Relaxed structures from a DFT study of Ga on As's site near the interface of pseudomorphic Al0.25Ga0.75As on GaAs(001)

They can include metastable forms and reference structures, such as a clean host or a free molecule. Learned potentials proposed many of the starting structures, and made any amorphous part.

A periodic cell (Al24As191Ga169, charge +2), relaxed in HSE06:
384
Lattice="11.3359 11.3359 0 -11.3359 11.3359 0 0 0 34.0223" pbc="T T T"
As 1.414 1.415 0.702
As -1.417 4.252 0.7
As 4.252 4.252 0.7
As -4.254 7.083 0.699
As 1.414 7.083 0.7
As 7.082 7.082 0.698
As -7.084 9.92 0.7
As -1.418 9.919 0.699
As 4.251 9.92 0.696
As 9.919 9.919 0.7
As 1.413 12.75 0.695
As -4.253 12.75 0.7
As 7.081 12.751 0.7
As -1.417 15.587 0.696
As 4.253 15.589 0.698
As 1.414 18.417 0.7
Ga -0.001 2.835 2.123
Ga -2.835 5.668 2.122
Ga 2.833 5.668 2.122
Ga -5.668 8.501 2.123
Ga -0.001 8.502 2.122
Ga 5.667 8.502 2.12
Ga -8.502 11.335 2.123
Ga -2.835 11.335 2.122
Ga 2.833 11.336 2.119
Ga 8.501 11.336 2.122
Ga -5.669 14.169 2.122
Ga -0.001 14.169 2.119
Ga 5.667 14.17 2.122
Ga -2.835 17.003 2.12
Ga 2.834 17.003 2.122
Ga 0 19.837 2.122
As -1.417 1.416 3.535
As -4.252 4.252 3.535
As 1.415 4.252 3.535
As -7.085 7.084 3.534
As -1.417 7.084 3.535
As 4.251 7.085 3.534
As -9.92 9.919 3.535
As -4.252 9.919 3.535
As 1.415 9.92 3.533
As 7.083 9.919 3.534
As -7.085 12.752 3.535
As -1.417 12.752 3.533
As 4.25 12.752 3.533
As -4.252 15.588 3.534
As 1.415 15.586 3.533
As -1.417 18.419 3.534
Ga 0 0 4.953
Ga -2.834 2.835 4.952
Ga 2.834 2.834 4.952
Ga -5.668 5.668 4.953
Ga -0.001 5.669 4.954
Ga 5.668 5.669 4.952
Ga -8.502 8.502 4.952
Ga -2.834 8.502 4.952
Ga 2.833 8.503 4.951
Ga 8.501 8.502 4.951
Ga -5.668 11.336 4.953
Ga 0 11.337 4.953
Ga 5.667 11.336 4.952
Ga -2.834 14.17 4.951
Ga 2.833 14.17 4.951
Ga 0 17.003 4.952
As 1.417 1.418 6.367
As -1.418 4.251 6.367
As 4.25 4.252 6.367
As -4.251 7.086 6.367
As 1.417 7.087 6.367
As 7.085 7.086 6.367
As -7.085 9.919 6.367
As -1.417 9.92 6.367
As 4.25 9.92 6.367
As 9.918 9.919 6.366
As -4.251 12.754 6.367
As 1.417 12.754 6.367
As 7.084 12.754 6.366
As -1.417 15.587 6.367
As 4.25 15.587 6.366
As 1.417 18.421 6.366
Ga 0 2.835 7.782
Ga -2.834 5.669 7.783
Ga 2.834 5.669 7.783
Ga -5.668 8.503 7.783
Ga 0 8.503 7.783
Ga 5.668 8.503 7.783
Ga -8.502 11.337 7.782
Ga -2.834 11.337 7.783
Ga 2.834 11.337 7.784
Ga 8.502 11.337 7.782
Ga -5.668 14.171 7.783
Ga 0 14.171 7.784
Ga 5.668 14.171 7.782
Ga -2.834 17.005 7.783
Ga 2.835 17.005 7.782
Ga 0 19.839 7.782
As -1.417 1.418 9.199
As -4.251 4.253 9.199
As 1.417 4.252 9.199
As -7.084 7.086 9.199
As -1.418 7.086 9.2
As 4.251 7.086 9.199
As -9.919 9.92 9.199
As -4.251 9.92 9.199
As 1.416 9.921 9.2
As 7.085 9.921 9.199
As -7.085 12.754 9.199
As -1.417 12.754 9.2
As 4.252 12.755 9.2
As -4.251 15.588 9.199
As 1.418 15.588 9.199
As -1.416 18.422 9.199
Ga 0.001 0.002 10.612
Ga -2.833 2.836 10.613
Ga 2.834 2.835 10.613
Ga -5.667 5.67 10.614
Ga 0 5.669 10.613
Ga 5.668 5.669 10.613
Ga -8.501 8.504 10.613
Ga -2.835 8.503 10.614
Ga 2.833 8.504 10.614
Ga 8.503 8.504 10.613
Ga -5.668 11.337 10.613
Ga -0.001 11.337 10.616
Ga 5.669 11.339 10.613
Ga -2.834 14.171 10.614
Ga 2.836 14.173 10.615
Ga 0.002 17.006 10.613
As 1.417 1.419 12.031
As -1.417 4.253 12.033
As 4.251 4.252 12.032
As -4.251 7.087 12.034
As 1.416 7.086 12.032
As 7.086 7.087 12.03
As -7.084 9.92 12.033
As -1.419 9.919 12.034
As 4.251 9.922 12.03
As 9.92 9.921 12.031
As -4.251 12.753 12.032
As 1.418 12.756 12.031
As 7.086 12.756 12.032
As -1.415 15.589 12.031
As 4.253 15.591 12.034
As 1.419 18.423 12.032
Ga 0.001 2.836 13.444
Ga -2.833 5.669 13.447
Ga 2.834 5.67 13.443
Ga -5.668 8.504 13.447
Ga -0.002 8.502 13.446
Ga 5.669 8.505 13.441
Ga -8.501 11.338 13.444
Ga -2.836 11.336 13.447
Ga 2.835 11.339 13.443
Ga 8.503 11.339 13.443
Ga -5.667 14.171 13.443
Ga 0.001 14.173 13.444
Ga 5.671 14.174 13.447
Ga -2.832 17.006 13.441
Ga 2.836 17.009 13.447
Ga 0.002 19.841 13.443
As -1.416 1.42 14.865
As -4.247 4.253 14.871
As 1.417 4.253 14.865
As -7.084 7.09 14.871
As -1.418 7.084 14.87
As 4.251 7.089 14.86
As -9.917 9.921 14.866
As -4.253 9.92 14.87
As 1.415 9.923 14.861
As 7.086 9.922 14.862
As -7.084 12.755 14.865
As -1.415 12.753 14.862
As 4.252 12.758 14.863
As -4.248 15.589 14.861
As 1.42 15.59 14.864
As -1.415 18.424 14.862
Ga 0.001 0.002 16.273
Ga -2.829 2.836 16.282
Ga 2.839 2.84 16.274
Ga -5.667 5.67 16.28
Ga 0.001 5.668 16.28
Ga 5.672 5.674 16.267
Ga -8.502 8.509 16.283
Ga -2.834 8.503 16.281
Ga 2.835 8.509 16.269
Ga 8.501 8.502 16.271
Ga -5.67 11.34 16.281
Ga 0 11.337 16.276
Ga 5.667 11.338 16.271
Ga -2.829 14.173 16.27
Ga 2.834 14.171 16.277
Ga 0 17.006 16.272
As 1.419 1.42 17.695
As -1.409 4.249 17.713
As 4.258 4.259 17.691
As -4.252 7.086 17.705
As 1.415 7.093 17.692
As 7.086 7.087 17.693
As -7.09 9.929 17.714
As -1.417 9.921 17.7
As 4.248 9.926 17.691
As 9.92 9.922 17.695
As -4.244 12.753 17.693
As 1.416 12.753 17.695
As 7.082 12.758 17.698
As -1.411 15.586 17.691
As 4.252 15.589 17.699
As 1.42 18.422 17.7
Ga 0.023 2.834 19.119
Ga -2.832 5.669 19.114
Ga 2.85 5.69 19.092
Ga -5.669 8.506 19.114
Ga 0.003 8.507 19.11
Ga 5.665 8.509 19.094
Ga -2.83 11.341 19.11
Ga 2.832 11.339 19.107
Ga 8.489 11.323 19.099
Ga -8.505 11.361 19.121
Ga -5.649 14.187 19.094
Ga 0.002 14.169 19.107
Ga 5.661 14.168 19.111
Ga -2.828 17.003 19.094
Ga 2.831 16.999 19.112
Ga -0.013 19.83 19.103
As 1.445 4.265 20.532
As -7.084 7.082 20.536
As -1.414 7.085 20.537
As 4.257 7.097 20.528
As -9.93 9.931 20.545
As -4.252 9.924 20.537
As 1.415 9.925 20.534
As 7.076 9.919 20.532
As 9.925 12.744 20.539
As -7.073 12.782 20.534
As -1.411 12.752 20.534
As 4.248 12.751 20.535
As -4.24 15.594 20.528
As 1.414 15.585 20.535
As 7.079 15.589 20.535
As -1.418 18.414 20.533
Al 0.036 5.691 21.932
Al 5.706 5.707 21.923
Ga -2.822 8.515 21.948
Ga 2.841 8.515 21.941
Ga 8.451 8.453 21.931
Al 0.004 11.341 21.948
Al 5.653 11.328 21.943
Al -5.645 11.374 21.933
Ga 8.468 14.135 21.933
Ga -2.821 14.178 21.941
Ga 2.828 14.165 21.949
Al -0.009 16.99 21.943
Ga 2.797 19.806 21.935
Ga 2.963 2.965 21.993
Al 11.158 11.167 21.968
Al 5.657 16.994 21.951
Ga 1.395 1.447 23.027
As -1.425 4.256 23.316
As -7.076 9.909 23.316
As 4.341 4.341 23.397
As -4.25 7.083 23.351
As 1.418 7.102 23.368
As 7.075 7.076 23.388
As 9.819 9.821 23.419
As -1.409 9.927 23.37
As 4.249 9.923 23.374
As 7.059 12.746 23.37
As -4.232 12.754 23.369
As 1.414 12.751 23.372
As -1.414 15.586 23.374
As 4.247 15.584 23.37
As 1.41 18.395 23.371
Ga -2.852 5.688 24.814
Ga 2.857 5.719 24.773
Ga -5.646 8.482 24.814
Ga 0.005 8.518 24.793
Ga 5.657 8.503 24.792
Ga -2.818 11.341 24.794
Ga 2.83 11.338 24.792
Ga 8.437 11.31 24.784
Ga -5.615 14.194 24.772
Ga 0.002 14.166 24.792
Ga 5.648 14.165 24.795
Ga -2.833 16.995 24.792
Ga 2.829 16.984 24.796
Ga -0.026 19.774 24.783
Ga -0.243 3.047 25.028
Ga -8.271 11.083 25.04
As 1.464 4.263 26.212
As -1.409 7.088 26.208
As 4.253 7.095 26.232
As -4.247 9.927 26.208
As 1.416 9.925 26.218
As 7.06 9.91 26.236
As 4.245 12.749 26.218
As 9.884 12.697 26.23
As -7.069 12.802 26.215
As -1.41 12.752 26.218
As -4.24 15.59 26.233
As 1.412 15.582 26.219
As 7.077 15.582 26.207
As -1.425 18.398 26.235
As 4.247 18.413 26.207
As 1.361 21.222 26.228
Al -5.669 5.667 27.638
Al -0.01 5.683 27.645
Al 5.669 5.669 27.635
Ga -2.834 8.501 27.642
Ga 2.83 8.514 27.642
Ga 8.494 8.494 27.64
Al -5.651 11.327 27.646
Al 0.002 11.338 27.636
Al 5.649 11.335 27.642
Ga -2.821 14.167 27.642
Ga 2.829 14.166 27.639
Al -0.001 16.986 27.642
Al 0.003 0.004 27.675
Ga 2.822 2.824 27.685
Ga 8.468 14.185 27.665
Ga 2.849 19.805 27.665
As -1.412 4.25 29.048
As -4.254 7.082 29.045
As 1.419 7.083 29.05
As -7.085 9.925 29.048
As -1.415 9.921 29.046
As 4.251 15.587 29.046
As 1.411 1.411 29.077
As 4.256 4.255 29.054
As 7.079 7.079 29.055
As 4.247 9.922 29.061
As 9.914 9.914 29.053
As 1.413 12.749 29.053
As 7.072 12.74 29.058
As -4.252 12.756 29.051
As -1.414 15.583 29.061
As 1.404 18.409 29.058
Ga -0.009 2.839 30.495
Ga -2.838 5.671 30.477
Ga 2.831 5.668 30.481
Ga -5.665 8.498 30.477
Ga -0.007 8.501 30.475
Ga 5.665 8.501 30.477
Ga -8.497 11.327 30.495
Ga -2.835 11.329 30.475
Ga 2.828 11.338 30.479
Ga 8.501 11.333 30.483
Ga -5.668 14.167 30.481
Ga 0.002 14.165 30.479
Ga 5.662 14.175 30.48
Ga -2.835 17.001 30.477
Ga 2.839 16.998 30.479
Ga -0.003 19.837 30.483
As -4.253 4.252 31.889
As 1.415 4.254 31.895
As -7.084 7.084 31.889
As -1.416 7.081 31.889
As 4.251 7.082 31.891
As -4.255 9.92 31.889
As 1.412 9.917 31.889
As 7.081 9.918 31.892
As -1.419 12.748 31.889
As 9.916 12.749 31.896
As -7.082 12.751 31.895
As 4.251 12.75 31.891
As -4.255 15.588 31.891
As 1.415 15.587 31.891
As -1.418 18.417 31.892
As 1.413 21.253 31.896
Al -0.001 0 33.315
Ga 2.833 2.833 33.316
Al -5.668 5.669 33.31
Al -0.002 5.669 33.314
Al 5.666 5.666 33.31
Ga -2.836 8.5 33.311
Ga 2.831 8.501 33.311
Ga 8.501 8.501 33.313
Al -5.667 11.334 33.314
Al -0.004 11.332 33.308
Al 5.667 11.336 33.31
Ga -2.836 14.167 33.311
Ga 2.835 14.171 33.312
Ga 8.498 14.171 33.316
Al 0 17.003 33.31
Ga 2.835 19.834 33.316

A periodic cell (Al24As191Ga169, charge +1, net moment 1 μB), relaxed in HSE06:
384
Lattice="11.3359 11.3359 0 -11.3359 11.3359 0 0 0 34.0223" pbc="T T T"
As -1.413 4.248 0.699
As -4.249 7.077 0.699
As 1.417 7.079 0.699
As -7.081 9.915 0.698
As -1.412 9.914 0.699
As 4.253 9.915 0.699
As -9.919 12.747 0.699
As -4.251 12.747 0.699
As 1.418 12.741 0.702
As 7.084 12.746 0.699
As -7.082 15.584 0.699
As -1.415 15.582 0.699
As 4.255 15.581 0.698
As -4.253 18.414 0.699
As 1.416 18.413 0.699
As -1.415 21.251 0.698
Ga 0.002 2.83 2.12
Ga -2.831 5.664 2.121
Ga 2.836 5.664 2.12
Ga -5.665 8.498 2.119
Ga 0.003 8.498 2.121
Ga 5.669 8.498 2.12
Ga -8.499 11.332 2.119
Ga -2.832 11.332 2.119
Ga 2.836 11.329 2.123
Ga 8.503 11.332 2.119
Ga -5.666 14.166 2.119
Ga 0.002 14.165 2.119
Ga 5.67 14.165 2.121
Ga -2.833 17 2.119
Ga 2.836 16.999 2.118
Ga 0.002 19.834 2.118
As -1.416 1.414 3.534
As -4.25 4.249 3.535
As 1.417 4.25 3.534
As -7.083 7.081 3.533
As -1.415 7.081 3.535
As 4.252 7.082 3.535
As -9.919 9.917 3.533
As -4.25 9.917 3.533
As 1.417 9.916 3.537
As 7.085 9.917 3.534
As -1.415 12.749 3.534
As 4.253 12.749 3.535
As -7.084 12.75 3.533
As -4.252 15.585 3.534
As 1.417 15.584 3.533
As -1.416 18.418 3.533
Ga -8.501 8.501 4.948
Ga -2.833 14.168 4.949
Ga 0.001 17.002 4.95
Ga -2.833 19.836 4.95
Ga -2.832 2.832 4.951
Ga -5.667 5.667 4.951
Ga 0.002 5.667 4.953
Ga -2.833 8.501 4.95
Ga 2.835 8.5 4.952
Ga -11.335 11.335 4.951
Ga -5.667 11.335 4.95
Ga 0.001 11.334 4.952
Ga 5.669 11.334 4.953
Ga -8.501 14.169 4.95
Ga 2.835 14.168 4.95
Ga -5.667 17.002 4.952
As 1.417 1.417 6.366
As -1.417 4.251 6.367
As 4.251 4.251 6.367
As -4.251 7.085 6.366
As 1.417 7.085 6.369
As 7.085 7.085 6.367
As -7.085 9.919 6.365
As -1.417 9.919 6.367
As 4.251 9.919 6.368
As 9.919 9.919 6.366
As -4.251 12.753 6.366
As 1.417 12.753 6.367
As 7.086 12.753 6.367
As -1.417 15.587 6.365
As 4.251 15.587 6.366
As 1.417 18.422 6.364
Ga 0.001 2.835 7.783
Ga -2.834 5.669 7.783
Ga 2.834 5.669 7.784
Ga -5.668 8.504 7.781
Ga 0 8.504 7.784
Ga 5.669 8.503 7.783
Ga -8.501 11.337 7.782
Ga -2.834 11.338 7.782
Ga 2.834 11.338 7.783
Ga 8.503 11.337 7.783
Ga -5.668 14.171 7.783
Ga 0 14.172 7.781
Ga 5.668 14.172 7.782
Ga -2.833 17.005 7.782
Ga 2.834 17.007 7.78
Ga 0.001 19.839 7.781
As -1.418 1.42 9.2
As -4.252 4.254 9.199
As 1.416 4.254 9.2
As -7.086 7.088 9.198
As -1.418 7.088 9.2
As 4.251 7.088 9.2
As -9.92 9.922 9.199
As -4.253 9.922 9.198
As 1.416 9.923 9.2
As 7.085 9.922 9.199
As -7.086 12.756 9.199
As -1.419 12.757 9.198
As 4.25 12.757 9.199
As -4.251 15.59 9.199
As 1.416 15.592 9.196
As -1.417 18.424 9.198
Ga 0 0.004 10.614
Ga -2.835 2.838 10.614
Ga 2.834 2.838 10.615
Ga -5.67 5.673 10.613
Ga -0.001 5.672 10.615
Ga 5.668 5.672 10.615
Ga -8.502 8.506 10.614
Ga -2.836 8.507 10.614
Ga 2.834 8.507 10.615
Ga 8.503 8.506 10.613
Ga -5.669 11.34 10.614
Ga -0.002 11.342 10.613
Ga 5.668 11.341 10.614
Ga -2.834 14.174 10.614
Ga 2.833 14.178 10.611
Ga 0 17.009 10.613
As 1.416 1.422 12.032
As -1.419 4.257 12.032
As 4.25 4.256 12.032
As -4.255 7.092 12.031
As 1.415 7.091 12.032
As 7.085 7.09 12.031
As -7.087 9.924 12.032
As -1.421 9.926 12.031
As 4.25 9.926 12.032
As 9.918 9.924 12.032
As -4.253 12.758 12.032
As 1.414 12.764 12.027
As 7.083 12.759 12.032
As -1.417 15.593 12.031
As 4.248 15.594 12.031
As 1.416 18.426 12.032
Ga -0.001 2.841 13.445
Ga -2.838 5.676 13.444
Ga 2.834 5.676 13.445
Ga -5.67 8.509 13.448
Ga -0.003 8.511 13.444
Ga 5.669 8.509 13.444
Ga -8.502 11.343 13.447
Ga -2.837 11.342 13.448
Ga 2.83 11.349 13.439
Ga 8.501 11.342 13.445
Ga -5.668 14.176 13.447
Ga -0.001 14.179 13.448
Ga 5.664 14.178 13.444
Ga -2.833 17.01 13.445
Ga 2.833 17.012 13.448
Ga 0 19.844 13.447
As -1.419 1.425 14.864
As -4.258 4.261 14.862
As 1.415 4.26 14.863
As -7.088 7.094 14.869
As -1.424 7.097 14.861
As 4.251 7.096 14.862
As -9.92 9.926 14.866
As -4.255 9.926 14.867
As 1.411 9.938 14.856
As 7.085 9.926 14.866
As -7.086 12.76 14.866
As -1.419 12.761 14.865
As 4.245 12.764 14.862
As -4.249 15.594 14.863
As 1.416 15.596 14.868
As -1.416 18.428 14.866
Ga 0 0.01 16.276
Ga -2.84 2.844 16.272
Ga 2.835 2.847 16.276
Ga -5.672 5.676 16.282
Ga -0.003 5.682 16.27
Ga 5.672 5.678 16.272
Ga -8.503 8.513 16.284
Ga -2.839 8.511 16.283
Ga 2.833 8.527 16.262
Ga 8.502 8.507 16.279
Ga -5.671 11.345 16.282
Ga -0.005 11.345 16.281
Ga 5.66 11.343 16.271
Ga -2.833 14.179 16.279
Ga 2.83 14.177 16.283
Ga -0.002 17.012 16.284
As 1.416 1.427 17.695
As -1.427 4.267 17.687
As 4.255 4.265 17.691
As -4.259 7.095 17.703
As 1.408 7.121 17.671
As 7.086 7.092 17.699
As -7.088 9.93 17.706
As -1.426 9.932 17.702
As 4.25 9.93 17.696
As 9.922 9.928 17.699
As -4.252 12.761 17.698
As 1.412 12.76 17.7
As 7.072 12.766 17.688
As -1.415 15.593 17.702
As 4.246 15.597 17.702
As 1.419 18.43 17.706
Ga 0.002 2.86 19.09
Ga -2.838 5.678 19.111
Ga 2.845 5.723 19.064
Ga -5.673 8.512 19.122
Ga -0.004 8.517 19.11
Ga 5.669 8.513 19.108
Ga -2.843 11.346 19.122
Ga 2.83 11.343 19.111
Ga 8.48 11.337 19.09
Ga -8.493 11.365 19.115
Ga -5.662 14.187 19.108
Ga -0.003 14.174 19.119
Ga 5.659 14.175 19.113
Ga -2.833 17.01 19.112
Ga 2.83 17.009 19.124
Ga -0.007 19.843 19.117
As -1.438 1.443 20.504
As -4.261 4.263 20.533
As 1.405 4.332 20.463
As -7.088 7.092 20.544
As -1.43 7.103 20.534
As 4.255 7.097 20.53
As -4.272 9.938 20.547
As 1.411 9.93 20.535
As 7.086 9.927 20.537
As -7.09 12.784 20.543
As -1.42 12.756 20.541
As 4.247 12.756 20.537
As -4.248 15.596 20.538
As 1.413 15.591 20.542
As -1.412 18.422 20.542
As -9.897 9.934 20.551
Ga 2.787 2.946 21.884
Al 0.02 5.71 21.926
Al 5.673 5.681 21.942
Ga 2.837 8.516 21.942
Ga 8.487 8.486 21.948
Al 5.656 11.333 21.945
Al 11.211 11.269 21.877
Ga 8.463 14.15 21.937
Ga -8.493 8.5 21.983
Ga -2.842 8.521 21.953
Al -0.003 11.342 21.954
Al -5.691 11.351 21.969
Ga -2.838 14.172 21.957
Ga 2.829 14.17 21.957
Al -0.002 17.001 21.96
Al 5.659 17.005 21.956
Ga -9.669 12.594 23.223
As -1.423 4.264 23.316
As 4.261 4.264 23.356
As -4.252 7.083 23.365
As 1.415 7.103 23.368
As 7.08 7.079 23.378
As -7.082 9.918 23.403
As -1.419 9.928 23.373
As 4.251 9.923 23.373
As 7.064 12.749 23.371
As -4.258 12.752 23.375
As 1.412 12.752 23.374
As -1.418 15.587 23.375
As 4.249 15.589 23.374
As 1.415 18.412 23.379
As -1.43 21.229 23.394
Ga -2.846 5.686 24.805
Ga 2.86 5.697 24.755
Ga -5.659 8.49 24.811
Ga -0.001 8.516 24.792
Ga 5.665 8.501 24.79
Ga -2.838 11.338 24.797
Ga 2.831 11.338 24.791
Ga 8.466 11.316 24.771
Ga -5.684 14.158 24.789
Ga -0.003 14.168 24.796
Ga 5.654 14.169 24.797
Ga -2.842 16.99 24.796
Ga 2.832 16.997 24.803
Ga 0.004 19.81 24.814
Ga -8.538 11.263 24.903
Ga -0.242 3.071 25.033
As 1.482 4.253 26.221
As -1.402 7.079 26.212
As 4.254 7.084 26.218
As -4.244 9.912 26.22
As 1.415 9.924 26.216
As 7.079 9.912 26.221
As -7.066 12.724 26.233
As -1.417 12.749 26.216
As 4.25 12.748 26.217
As 9.914 12.688 26.227
As -4.265 15.575 26.212
As 1.413 15.582 26.218
As 7.092 15.575 26.21
As -1.424 18.4 26.221
As 4.261 18.401 26.223
As 1.413 21.175 26.288
Al 0.004 5.672 27.643
Ga -2.829 8.495 27.64
Ga 2.834 8.505 27.63
Al -0.001 11.336 27.634
Al 5.662 11.331 27.631
Ga -2.839 14.162 27.634
Ga 2.831 14.165 27.637
Al -5.667 16.996 27.63
Al -0.002 16.989 27.64
Al 5.676 16.991 27.64
Ga -2.834 19.825 27.636
Al -5.651 11.317 27.654
Ga -8.471 14.123 27.664
Ga 8.49 14.17 27.657
Ga 2.849 19.779 27.684
Al 0.029 22.635 27.669
As -1.402 4.243 29.049
As -4.246 7.073 29.05
As 1.427 7.079 29.05
As -1.409 9.915 29.049
As 4.253 9.917 29.05
As 1.414 12.746 29.05
As -4.256 18.411 29.049
As -7.075 9.903 29.06
As -9.916 12.738 29.068
As -4.244 12.741 29.059
As 7.083 12.733 29.055
As -7.078 15.584 29.053
As -1.42 15.578 29.05
As 4.257 15.578 29.051
As 1.412 18.38 29.078
As -1.421 21.242 29.059
Ga 0.005 2.825 30.485
Ga -2.83 5.663 30.474
Ga 2.838 5.659 30.476
Ga -5.659 8.489 30.482
Ga 0.001 8.496 30.472
Ga 5.668 8.495 30.471
Ga -8.491 11.316 30.485
Ga -2.826 11.327 30.479
Ga 2.834 11.332 30.471
Ga 8.505 11.323 30.483
Ga -5.662 14.16 30.476
Ga -0.001 14.162 30.473
Ga 5.67 14.165 30.475
Ga -2.835 16.996 30.471
Ga 2.839 16.978 30.491
Ga 0.003 19.823 30.48
As -4.247 4.245 31.889
As 1.419 4.247 31.893
As -1.41 7.075 31.889
As 4.255 7.078 31.89
As -4.247 9.912 31.893
As 1.418 9.914 31.888
As 7.081 9.912 31.892
As -7.078 12.744 31.893
As -1.411 12.743 31.894
As 4.256 12.742 31.889
As 9.922 12.743 31.894
As -4.252 15.583 31.891
As 1.414 15.571 31.899
As -1.417 18.409 31.893
As 4.258 18.407 31.894
As 1.416 21.245 31.894
Al 0.003 5.663 33.31
Ga -2.829 8.495 33.31
Ga 2.836 8.496 33.308
Al -5.663 11.328 33.31
Al 0.004 11.328 33.309
Al 5.669 11.329 33.309
Ga -8.498 14.162 33.31
Ga -2.832 14.163 33.307
Ga 2.837 14.157 33.313
Ga 8.504 14.164 33.311
Al -5.666 16.998 33.308
Al 0.001 16.996 33.309
Al 5.673 16.996 33.31
Ga -2.833 19.83 33.309
Ga 2.838 19.828 33.31
Al 0.003 22.664 33.31
